Relaxed structures from a DFT study of Mo on Al's site paired with one Al vacancy in Al5Mo (R-3c)

They can include metastable forms and reference structures, such as a clean host or a free molecule. Learned potentials proposed many of the starting structures, and made any amorphous part.

A periodic cell (Al158Mo33), relaxed in r2SCAN:
191
Lattice="9.8071 5.6621 8.7374 -9.8071 5.6621 8.7374 0 -11.3243 8.7374" pbc="T T T"
Al -1.607 -0.013 2.183
Al -0.004 -2.819 4.304
Al -2.478 1.423 4.314
Al 2.452 1.414 4.304
Mo 0 -5.663 4.369
Mo -2.432 -1.408 4.359
Mo 2.451 -1.407 4.378
Al -0.003 0.001 4.43
Mo 0.026 2.813 4.357
Mo 4.905 2.831 4.373
Al -3.377 2.734 6.535
Al 1.608 -5.714 6.555
Al -0.769 -4.247 6.551
Al -3.278 -2.79 6.551
Al 1.606 -2.78 6.555
Al 4.062 -1.459 6.558
Al -0.853 -1.448 6.553
Al -3.238 0 6.56
Al 1.671 0.009 6.555
Al -0.871 1.466 6.558
Al 4.064 1.464 6.557
Al 1.586 2.798 6.55
Al -5.668 4.138 6.552
Al -0.812 4.244 6.556
Al 4.135 4.248 6.558
Al -4.98 0.089 8.567
Al -0.009 -8.491 8.677
Al -2.446 -4.26 8.678
Al 2.438 -4.25 8.674
Mo -0.004 -2.825 8.727
Mo 4.9 -2.834 8.74
Al -0.012 0.006 8.674
Al 4.905 0.008 8.675
Mo -2.458 1.416 8.748
Mo 2.444 1.426 8.733
Mo 7.351 1.421 8.743
Al -4.946 2.786 8.744
Al -7.355 4.231 8.675
Al -2.481 4.223 8.69
Al 2.448 4.254 8.677
Al 7.362 4.259 8.675
Mo -4.912 5.66 8.746
Al -0.02 -5.668 8.81
Al -2.478 -1.401 8.791
Al 2.447 -1.411 8.801
Mo -7.406 1.424 8.818
Al -0.02 2.845 8.794
Al 4.912 2.847 8.811
Mo 0.002 5.667 8.752
Al 0.753 -9.906 10.912
Al -4.008 -7.083 10.927
Al 0.855 -7.131 10.909
Al 3.218 -5.668 10.92
Al -4.061 -4.181 10.906
Al 0.816 -4.214 10.92
Al -1.616 -2.882 10.903
Al 3.283 -2.882 10.921
Al -4.147 -1.384 10.878
Al 0.759 -1.418 10.916
Al 5.666 -1.412 10.917
Al -6.516 0.045 10.927
Al -1.62 0.041 10.915
Al 3.291 0.052 10.92
Al -8.978 1.381 10.936
Al -4.077 1.379 10.911
Al 0.833 1.376 10.92
Al 5.747 1.384 10.927
Al -6.585 2.843 10.935
Al -1.685 2.83 10.927
Al 3.219 2.841 10.924
Al 8.121 2.851 10.921
Al -8.967 4.287 10.918
Al -4.068 4.268 10.906
Al 0.843 4.291 10.927
Al -6.517 5.622 10.921
Al -1.603 5.612 10.93
Al 3.294 5.638 10.928
Al -4.131 7.067 10.926
Al 0.792 7.072 10.943
Al -1.655 -8.408 10.964
Al -1.699 -5.714 10.961
Al 5.731 4.325 10.957
Al -4.889 -5.657 13.044
Al 4.907 -5.668 13.042
Al -7.356 -1.418 13.04
Al -2.464 -1.418 13.027
Al 2.446 -1.414 13.037
Al 7.356 -1.415 13.033
Al -4.9 2.832 13.044
Al 0.005 2.841 13.046
Al 4.908 2.861 13.044
Al -2.436 7.073 13.046
Al -0.014 -5.681 13.053
Mo -7.344 -4.253 13.099
Mo 2.438 -4.255 13.102
Mo -2.452 -4.211 13.089
Mo -4.904 -0.001 13.104
Mo -0.004 -0.001 13.105
Mo 4.899 0.003 13.101
Mo -2.452 4.246 13.109
Mo 2.458 4.255 13.108
Al 2.522 7.113 13.077
Mo -2.455 -7.08 13.222
Al 2.457 -7.081 13.169
Al -4.905 -2.826 13.164
Al -0.004 -2.831 13.163
Al 4.897 -2.833 13.166
Al -7.359 1.418 13.18
Al -2.453 1.413 13.17
Al 2.451 1.427 13.171
Al 7.358 1.423 13.165
Al -4.903 5.662 13.171
Al 0.049 5.678 13.2
Al 4.859 5.774 13.279
Al -3.303 -5.662 15.282
Al -8.18 -5.645 15.289
Al 1.591 -5.63 15.295
Al 6.519 -5.619 15.293
Al -5.736 -4.33 15.29
Al -0.853 -4.299 15.3
Al 4.051 -4.292 15.287
Al -8.115 -2.851 15.29
Al -3.224 -2.857 15.284
Al 1.678 -2.833 15.284
Al 6.589 -2.835 15.274
Al -5.745 -1.386 15.29
Al -0.844 -1.382 15.286
Al 4.061 -1.372 15.284
Al 8.971 -1.378 15.276
Al -3.294 -0.047 15.288
Al 1.608 -0.039 15.285
Al 6.515 -0.037 15.275
Al -5.668 1.413 15.295
Al -0.758 1.425 15.288
Al 4.142 1.425 15.285
Al -3.287 2.88 15.294
Al 1.625 2.905 15.298
Al -0.82 4.22 15.291
Al 4.102 4.199 15.289
Al -3.208 5.669 15.291
Al 1.853 5.731 15.307
Al -0.812 7.122 15.298
Al -3.283 8.45 15.294
Al 1.717 8.407 15.301
Al -0.731 9.893 15.296
Al -4.909 -2.848 17.409
Al 0.002 -2.838 17.414
Al 4.917 -2.818 17.403
Mo 7.364 -1.412 17.423
Al -2.45 1.41 17.41
Al 2.461 1.412 17.405
Al 0.026 5.665 17.398
Mo -9.803 -5.656 17.468
Mo 4.905 -5.655 17.475
Al -7.354 -4.257 17.533
Al -2.459 -4.276 17.53
Al 2.45 -4.248 17.534
Al 7.366 -4.224 17.548
Mo -7.357 -1.419 17.471
Mo -2.454 -1.428 17.468
Mo 2.448 -1.418 17.459
Al -4.906 -0.01 17.537
Al 0.003 -0.005 17.535
Al 4.915 -0.005 17.538
Mo 0.004 2.828 17.478
Mo 4.907 2.803 17.477
Al -2.443 4.251 17.536
Al 2.477 4.262 17.536
Al 0.007 8.497 17.54
Al 5.665 -4.246 19.64
Al 3.309 -2.768 19.631
Al -6.513 -2.801 19.655
Al -1.598 -2.801 19.657
Al -4.057 -1.472 19.659
Al 0.856 -1.458 19.656
Al -1.681 -0.008 19.657
Al 3.249 -0.011 19.652
Al -4.06 1.457 19.656
Al 0.855 1.453 19.657
Al -1.603 2.781 19.656
Al 3.292 2.791 19.653
Al 0.775 4.254 19.652
Al -1.606 5.711 19.653
Mo 0.011 -2.825 21.847
Mo 4.923 -2.782 21.76
Al 0.012 -0.007 21.779
Mo -2.45 1.409 21.839
Al -2.439 -1.418 21.91
Al 2.472 -1.418 21.905
Al 0.006 2.823 21.905
Al -0.835 1.367 24.025

A periodic cell (Al158Mo33), relaxed in r2SCAN:
191
Lattice="9.8071 5.6621 8.7374 -9.8071 5.6621 8.7374 0 -11.3243 8.7374" pbc="T T T"
Al 0.84 -1.359 2.179
Al -1.616 -0.011 2.172
Al 0.001 -2.827 4.304
Al -2.449 1.395 4.314
Al 2.44 1.415 4.296
Mo -2.446 -1.404 4.366
Mo 2.452 -1.412 4.37
Al 0 -0.005 4.423
Mo -4.864 2.805 4.404
Mo 0.017 2.799 4.357
Mo 4.9 2.832 4.369
Al -0.822 -7.04 6.529
Al 1.594 2.799 6.545
Al 1.599 -5.706 6.565
Al -0.779 -4.257 6.561
Al -3.28 -2.787 6.554
Al 1.607 -2.788 6.555
Al -0.838 -1.461 6.554
Al 4.059 -1.46 6.556
Al -3.218 -0.007 6.57
Al 1.676 0.003 6.553
Al -5.729 1.463 6.559
Al -0.833 1.451 6.57
Al 4.058 1.465 6.552
Al -3.27 2.765 6.609
Al 6.51 2.795 6.554
Al -5.647 4.248 6.554
Al -0.018 -8.487 8.678
Al -2.47 -4.278 8.688
Al 2.429 -4.258 8.68
Mo -4.905 -2.796 8.722
Mo -0.004 -2.833 8.733
Mo 4.899 -2.832 8.74
Al -4.896 0.002 8.678
Al -0.001 -0.006 8.683
Al 4.9 0.006 8.674
Mo -7.35 1.422 8.736
Mo 2.444 1.423 8.732
Mo 7.358 1.422 8.738
Al -7.35 4.252 8.67
Al -2.447 4.257 8.72
Al 2.45 4.264 8.672
Al 7.361 4.264 8.671
Mo -4.9 5.661 8.736
Mo 4.909 5.658 8.73
Al -0.059 -5.665 8.844
Al -2.447 -1.424 8.805
Al 2.446 -1.417 8.803
Mo -2.439 1.412 8.758
Al -4.894 2.838 8.8
Al -0.005 2.845 8.798
Al 4.905 2.842 8.8
Al 0.716 -9.888 10.901
Al 3.276 -8.455 10.919
Al 0.805 -7.13 10.908
Al 3.204 -5.674 10.922
Al 0.805 -4.237 10.925
Al -4.118 -4.14 10.903
Al -1.616 -2.933 10.909
Al 3.274 -2.89 10.921
Al -6.528 -2.841 10.916
Al -4.127 -1.403 10.917
Al 0.758 -1.435 10.926
Al 5.659 -1.417 10.918
Al -1.609 0.033 10.926
Al 3.29 0.047 10.923
Al -6.509 0.052 10.922
Al -8.963 1.379 10.918
Al -4.058 1.38 10.928
Al 0.841 1.37 10.925
Al 5.746 1.377 10.92
Al -6.587 2.843 10.922
Al -1.681 2.833 10.933
Al 3.218 2.841 10.919
Al 8.122 2.849 10.918
Al -4.059 4.297 10.93
Al 0.852 4.297 10.925
Al 5.747 4.312 10.921
Al -6.519 5.629 10.916
Al -1.598 5.626 10.931
Al 3.304 5.64 10.922
Al -1.79 -8.378 10.969
Al -2.008 -5.813 10.977
Al -4.835 -5.751 12.904
Al -0.089 -5.693 13.007
Al 4.898 -5.663 13.039
Al -7.359 -1.408 13.048
Al -2.451 -1.423 13.035
Al 2.452 -1.419 13.043
Al 7.36 -1.415 13.023
Al -4.904 2.833 13.047
Al 0.009 2.833 13.046
Al 4.905 2.833 13.043
Al -2.45 7.083 13.043
Al 2.478 7.1 13.029
Mo 2.441 -4.252 13.107
Mo -7.358 -4.24 13.104
Mo -2.473 -4.213 13.092
Mo -9.802 0.007 13.1
Mo -4.904 0.004 13.108
Mo 0.002 -0.005 13.11
Mo 4.903 0.001 13.107
Mo 2.455 4.248 13.109
Mo -2.449 4.25 13.114
Al 2.433 -7.074 13.165
Al -4.914 -2.836 13.164
Al -0.006 -2.843 13.164
Al 4.893 -2.835 13.167
Al -7.356 1.417 13.171
Al -2.447 1.411 13.174
Al 2.465 1.418 13.177
Al 7.36 1.423 13.168
Al -4.91 5.669 13.169
Al 0.014 5.671 13.169
Al 4.909 5.659 13.17
Mo -2.515 -7.168 13.279
Al -0.787 -7.076 15.291
Al 4.127 -7.067 15.286
Al -3.291 -5.646 15.269
Al 1.587 -5.616 15.286
Al 6.516 -5.614 15.288
Al -5.721 -4.318 15.256
Al -0.846 -4.293 15.294
Al 4.058 -4.273 15.305
Al 8.966 -4.275 15.29
Al -8.119 -2.844 15.29
Al -3.226 -2.849 15.28
Al 1.683 -2.831 15.29
Al 6.589 -2.838 15.259
Al -5.751 -1.383 15.287
Al -0.839 -1.382 15.289
Al 4.081 -1.375 15.301
Al -3.296 -0.049 15.289
Al 1.618 -0.047 15.293
Al 6.521 -0.036 15.275
Al -5.675 1.411 15.298
Al -0.756 1.414 15.293
Al 4.161 1.392 15.326
Al -3.296 2.875 15.292
Al 1.623 2.874 15.296
Al -0.836 4.203 15.29
Al 4.071 4.206 15.287
Al -3.217 5.668 15.29
Al 1.692 5.674 15.283
Al -0.839 7.128 15.288
Al 1.629 8.463 15.282
Al -4.916 -2.844 17.402
Al 0.013 -2.832 17.414
Al 4.977 -2.795 17.441
Mo 7.41 -1.421 17.357
Al -2.452 1.409 17.408
Al 2.483 1.41 17.41
Al 0.005 5.667 17.409
Mo 0.005 -5.652 17.485
Al -2.454 -4.259 17.529
Al -7.356 -4.245 17.531
Al 7.371 -4.212 17.548
Mo -7.356 -1.419 17.472
Mo -2.452 -1.427 17.467
Mo 2.469 -1.416 17.471
Al -4.912 -0.008 17.537
Al 0.012 -0.007 17.538
Mo 0.006 2.831 17.476
Al -2.451 4.248 17.536
Al 2.455 4.259 17.531
Al 0.005 8.501 17.533
Al 2.483 -4.22 17.555
Al 4.998 -0.093 17.653
Al 5.664 -4.189 19.65
Al 3.234 0.039 19.642
Al -4.137 -4.242 19.657
Al 0.794 -4.235 19.661
Al -1.594 -2.792 19.654
Al 3.437 -2.682 19.659
Al -4.065 -1.467 19.654
Al 0.882 -1.463 19.661
Al -1.68 -0.009 19.653
Al -4.064 1.455 19.654
Al 0.857 1.456 19.654
Al -1.606 2.78 19.652
Al 0.765 4.25 19.657
Al -1.606 5.717 19.652
Mo 0.011 -2.829 21.843
Al 0.009 -0.002 21.773
Mo -2.45 1.407 21.83
Al -2.451 -1.414 21.902
Al 2.487 -1.398 21.896
Al 0.009 2.822 21.903
Al -0.762 -1.41 24.02
Al 1.616 0.04 24.018
Mo 0.01 -0.006 26.197

A periodic cell (Al158Mo33), relaxed in r2SCAN:
191
Lattice="9.8071 5.6621 8.7374 -9.8071 5.6621 8.7374 0 -11.3243 8.7374" pbc="T T T"
Al 0.777 1.409 2.178
Al 0.003 -2.831 4.297
Al -2.46 1.415 4.284
Al 2.461 1.408 4.296
Al 0.004 -0.007 4.421
Mo 0 2.822 4.355
Al -0.766 -4.248 6.548
Al 1.609 -2.787 6.548
Al -0.852 -1.45 6.546
Al -3.24 -0.017 6.514
Al 1.692 -0.006 6.54
Al -0.846 1.442 6.526
Al -5.742 1.46 6.545
Al -0.844 -7.033 6.553
Al 4.056 1.456 6.55
Al -3.296 2.808 6.551
Al 1.592 2.782 6.562
Al -0.787 4.208 6.558
Al 4.123 4.234 6.563
Al 0.006 -0.004 8.648
Mo -2.482 1.341 8.608
Al 0.004 -8.498 8.669
Mo 2.454 -7.078 8.739
Al -2.455 -4.24 8.672
Al 2.449 -4.246 8.674
Mo -4.905 -2.825 8.738
Mo -0.001 -2.843 8.727
Al -4.889 0.039 8.673
Al 4.901 -0.003 8.68
Mo 2.471 1.395 8.723
Mo 7.354 1.421 8.745
Al -7.341 4.24 8.67
Al 2.418 4.218 8.682
Al 7.344 4.239 8.663
Mo 0.021 5.619 8.7
Mo 4.891 5.661 8.738
Al 0 -5.662 8.799
Mo 4.897 -2.837 8.752
Al -2.448 -1.404 8.791
Al 2.452 -1.421 8.796
Al -4.881 2.847 8.8
Al -0.045 2.775 8.823
Al 4.897 2.829 8.798
Al -2.397 4.177 8.798
Al -1.61 -8.446 10.913
Al 0.84 -7.121 10.919
Al -1.691 -5.652 10.92
Al 3.215 -5.664 10.925
Al -4.06 -4.178 10.925
Al 0.832 -4.19 10.924
Al 5.746 -4.202 10.929
Al -6.501 -2.862 10.928
Al -1.616 -2.855 10.911
Al 3.285 -2.872 10.925
Al 0.741 -1.376 10.901
Al 5.661 -1.413 10.931
Al -4.112 -1.345 10.907
Al 8.207 0.05 10.93
Al -6.468 0.08 10.917
Al 3.278 0.051 10.917
Al -1.596 0.17 10.867
Al -8.942 1.382 10.923
Al 0.828 1.421 10.901
Al 5.739 1.377 10.923
Al -3.925 1.526 10.91
Al -6.525 2.842 10.911
Al 3.201 2.842 10.916
Al 8.121 2.833 10.916
Al -8.94 4.285 10.912
Al 0.774 4.308 10.948
Al 5.732 4.292 10.917
Al -3.86 4.388 10.929
Al -6.466 5.602 10.922
Al 3.256 5.617 10.918
Al 8.202 5.612 10.91
Al 0.621 7.008 10.912
Mo -1.536 3.008 11.087
Al -4.894 -5.653 13.041
Al -0.003 -5.665 13.041
Al -7.336 -1.4 13.04
Al -2.443 -1.377 13.023
Al 2.433 -1.41 13.037
Al 7.351 -1.415 13.047
Al 4.898 2.836 13.039
Al -4.903 2.866 13.042
Al -2.435 6.987 12.966
Al 2.412 7.065 13.019
Mo 4.877 -8.48 13.115
Al 4.893 -5.663 13.05
Mo -7.351 -4.244 13.108
Mo -2.447 -4.231 13.109
Mo 2.445 -4.241 13.106
Mo 7.352 -4.249 13.11
Mo -9.802 0.002 13.108
Mo -4.886 0.03 13.106
Mo -0.007 0.03 13.096
Mo 4.889 0.003 13.105
Al 0.061 2.876 13.106
Mo -7.354 4.248 13.104
Mo 7.356 4.237 13.09
Mo 2.478 4.255 13.12
Al -0.073 5.621 13.126
Mo -0.016 8.472 13.107
Al -2.454 -7.075 13.175
Al 2.446 -7.09 13.173
Al -4.874 -2.806 13.175
Al -0.004 -2.817 13.164
Al 4.894 -2.831 13.176
Al -7.341 1.429 13.163
Al -2.442 1.443 13.159
Al 2.444 1.432 13.165
Al 7.352 1.416 13.166
Mo -2.455 4.222 13.232
Al -4.872 5.666 13.162
Al 4.884 5.673 13.162
Al -5.671 -7.074 15.28
Al -8.19 -5.619 15.288
Al -3.257 -5.643 15.325
Al 1.602 -5.636 15.288
Al 6.5 -5.63 15.285
Al -5.723 -4.287 15.285
Al -0.833 -4.301 15.289
Al 4.043 -4.293 15.298
Al -3.188 -2.857 15.329
Al -8.103 -2.828 15.29
Al 1.671 -2.835 15.296
Al 6.584 -2.836 15.293
Al -5.726 -1.368 15.296
Al -0.835 -1.362 15.293
Al 4.048 -1.366 15.29
Al -8.19 -0.043 15.287
Al -3.283 -0.039 15.289
Al 1.602 -0.033 15.292
Al 6.504 -0.045 15.29
Al -5.673 1.422 15.293
Al -0.77 1.448 15.299
Al 4.13 1.43 15.289
Al -3.293 2.857 15.329
Al 1.626 2.888 15.314
Al 6.51 2.869 15.285
Al -5.73 4.216 15.29
Al -0.829 4.209 15.337
Al 4.061 4.225 15.295
Al -3.224 5.664 15.317
Al 1.668 5.679 15.275
Al -0.849 7.097 15.286
Al -3.287 8.425 15.261
Al 1.607 8.449 15.285
Al -0.772 9.901 15.285
Al -0.035 -2.857 17.418
Al -4.875 -2.844 17.412
Al 4.887 -2.832 17.411
Al -2.444 1.41 17.422
Al 2.453 1.422 17.423
Al 0.011 5.673 17.419
Mo -4.898 -5.667 17.462
Al -7.339 -4.255 17.539
Al 2.412 -4.256 17.549
Al 7.349 -4.252 17.534
Mo -2.451 -1.39 17.47
Mo 2.445 -1.414 17.473
Mo 7.351 -1.415 17.473
Al -4.904 0.003 17.54
Al 0 0.001 17.544
Al 4.899 0.008 17.54
Mo 0.009 2.834 17.504
Mo 2.444 7.081 17.465
Al 0.001 8.493 17.537
Mo 0.003 11.321 17.469
Al -2.451 4.249 17.561
Al 2.465 4.269 17.55
Al -2.388 -4.374 17.654
Al -4.128 -4.221 19.658
Al 5.654 -4.248 19.651
Al -6.508 -2.792 19.657
Al -1.65 -2.801 19.661
Al 3.267 -2.807 19.657
Al 0.82 -1.495 19.652
Al 5.738 -1.459 19.655
Al -4.071 -1.447 19.661
Al -1.687 -0.013 19.666
Al 3.213 -0.008 19.666
Al 0.848 1.456 19.669
Al -1.603 2.786 19.674
Al 0.783 4.255 19.669
Mo 4.9 -2.825 21.832
Al -0.001 -0.01 21.777
Al -2.461 -1.44 21.904
Al 2.446 -1.425 21.903
Al 0.009 2.832 21.912
Al -0.846 1.364 24.025

A periodic cell (Al158Mo33), relaxed in r2SCAN:
191
Lattice="9.8071 5.6621 8.7374 -9.8071 5.6621 8.7374 0 -11.3243 8.7374" pbc="T T T"
Al 0.784 1.403 2.184
Al 0.006 -2.83 4.294
Al -2.457 1.413 4.287
Al 2.464 1.404 4.298
Mo 2.376 -1.366 4.373
Al 0.004 -0.006 4.424
Al -0.84 -7.033 6.55
Al -0.761 -4.252 6.543
Al 1.614 -2.786 6.536
Al -0.845 -1.455 6.539
Al -3.237 -0.025 6.521
Al 1.678 0.004 6.548
Al -0.853 1.444 6.535
Al 4.054 1.442 6.538
Al -5.728 1.451 6.56
Al -3.302 2.795 6.551
Al 1.584 2.781 6.564
Al 6.501 2.798 6.56
Al -5.67 4.246 6.556
Al -0.796 4.219 6.586
Al 4.119 4.235 6.56
Al 2.47 -4.253 8.641
Al -0.01 -0.012 8.644
Mo -2.498 1.332 8.618
Al 0.007 -8.499 8.672
Al -2.451 -4.25 8.664
Mo 0.001 -2.85 8.719
Al -4.888 0.025 8.684
Al 4.888 -0.015 8.652
Mo 2.458 1.409 8.726
Mo 7.353 1.426 8.744
Al -7.329 4.218 8.697
Al 2.403 4.231 8.685
Al 7.348 4.249 8.674
Mo -9.807 5.662 8.735
Mo -4.895 5.65 8.732
Al 0.009 -5.665 8.793
Al -2.451 -1.419 8.785
Al 2.452 -1.421 8.785
Al -4.914 2.808 8.832
Al -0.075 2.774 8.821
Al 4.886 2.828 8.8
Al -2.476 4.141 8.793
Al -1.604 -8.45 10.914
Al -4.058 -7.118 10.919
Al 0.845 -7.125 10.918
Al -1.681 -5.658 10.912
Al 3.216 -5.67 10.915
Al -4.058 -4.196 10.917
Al 0.839 -4.196 10.912
Al -6.505 -2.857 10.927
Al -1.614 -2.866 10.905
Al 3.282 -2.874 10.907
Al -4.109 -1.381 10.897
Al 0.736 -1.385 10.894
Al 5.661 -1.412 10.914
Al -6.463 0.081 10.933
Al -1.636 0.13 10.872
Al 3.274 0.052 10.905
Al -8.913 1.39 10.94
Al 0.802 1.401 10.894
Al 5.738 1.371 10.914
Al 3.195 2.838 10.916
Al 8.121 2.833 10.918
Al -8.942 4.273 10.911
Al 5.735 4.289 10.912
Al -6.478 5.574 10.935
Al -1.616 5.602 10.941
Al 3.268 5.615 10.921
Al 8.203 5.613 10.914
Al -4.129 7.021 10.94
Al 0.757 7.064 10.931
Al -3.994 1.49 10.981
Al -6.454 2.815 11.04
Al -4.029 4.199 11.013
Al 0.783 4.272 10.964
Mo -1.598 2.879 11.101
Al -4.894 -5.657 13.044
Al -0.006 -5.666 13.042
Al 4.898 -5.67 13.039
Al -7.343 -1.407 13.037
Al -2.452 -1.388 13.017
Al 2.426 -1.408 13.027
Al 7.353 -1.413 13.038
Al 4.895 2.832 13.033
Al 2.459 7.088 13.047
Mo -0.003 -8.491 13.101
Mo -2.446 -4.245 13.097
Mo 2.445 -4.243 13.096
Mo 7.348 -4.244 13.102
Mo -4.898 -0.095 13.107
Mo -9.8 0.003 13.106
Mo -0.03 0.04 13.083
Mo 4.883 0 13.094
Al 0.049 2.874 13.107
Mo 7.347 4.237 13.091
Mo 2.471 4.262 13.119
Al -2.449 7.088 13.05
Mo -4.903 8.485 13.106
Al -2.446 -7.079 13.178
Al 2.449 -7.091 13.168
Al -4.891 -2.823 13.163
Al -0.011 -2.82 13.155
Al 4.892 -2.831 13.164
Al 2.431 1.431 13.16
Al 7.353 1.416 13.162
Al -7.275 1.457 13.176
Al -2.54 1.48 13.163
Mo -2.331 4.338 13.217
Al -4.876 5.571 13.178
Al 0.022 5.689 13.201
Al 4.893 5.667 13.165
Al -5.631 1.441 15.221
Al -5.736 4.176 15.23
Al -8.186 -5.628 15.301
Al -3.267 -5.645 15.316
Al 1.595 -5.627 15.286
Al 6.5 -5.62 15.288
Al -5.727 -4.295 15.288
Al -0.843 -4.292 15.285
Al 4.047 -4.296 15.285
Al -8.109 -2.839 15.294
Al -3.218 -2.83 15.283
Al 1.672 -2.829 15.283
Al 6.585 -2.831 15.284
Al -5.738 -1.39 15.297
Al -0.845 -1.358 15.283
Al 4.044 -1.369 15.279
Al -8.174 -0.041 15.273
Al -3.291 -0.042 15.275
Al 1.59 -0.031 15.283
Al 6.505 -0.046 15.281
Al 4.126 1.421 15.281
Al -0.788 1.46 15.284
Al -3.309 2.903 15.266
Al 1.629 2.889 15.314
Al 6.511 2.86 15.28
Al -0.807 4.224 15.342
Al 4.067 4.215 15.294
Al -3.214 5.679 15.309
Al 1.702 5.677 15.311
Al -0.849 7.11 15.296
Al 1.612 8.456 15.3
Al -0.769 9.908 15.295
Al -4.89 -2.853 17.412
Al -0.006 -2.833 17.412
Al 4.894 -2.829 17.404
Al -2.457 1.431 17.393
Al 2.452 1.419 17.418
Al 0.017 5.684 17.428
Mo -0.003 -5.653 17.474
Mo 4.884 -5.658 17.475
Al -7.343 -4.266 17.548
Al -2.452 -4.277 17.545
Al 2.433 -4.246 17.536
Al 7.351 -4.248 17.533
Mo -7.356 -1.422 17.473
Mo -2.449 -1.421 17.473
Mo 2.448 -1.412 17.468
Mo 7.351 -1.419 17.468
Al -4.905 -0.005 17.53
Al -0.007 0.011 17.531
Al 4.901 0.001 17.531
Mo -4.905 2.827 17.459
Mo 0.008 2.836 17.496
Mo 4.9 2.823 17.468
Mo 2.446 7.08 17.477
Al 0.003 8.491 17.548
Al -2.45 4.254 17.551
Al 2.471 4.264 17.559
Al -4.063 1.456 19.65
Al 5.66 -4.248 19.652
Al -6.508 -2.804 19.656
Al -1.61 -2.789 19.659
Al 3.287 -2.786 19.656
Al -4.063 -1.478 19.655
Al 0.839 -1.456 19.652
Al -1.689 0.001 19.655
Al 3.224 0.005 19.659
Al 0.846 1.462 19.662
Al -1.604 2.79 19.662
Al 0.786 4.258 19.664
Al -1.592 5.717 19.662
Mo 0.003 -2.81 21.85
Mo 4.901 -2.827 21.836
Al 0 0.001 21.779
Mo 2.45 1.41 21.845
Al -2.454 -1.416 21.907
Al 2.454 -1.412 21.911
Al 0.008 2.836 21.907
Al -0.843 1.37 24.025
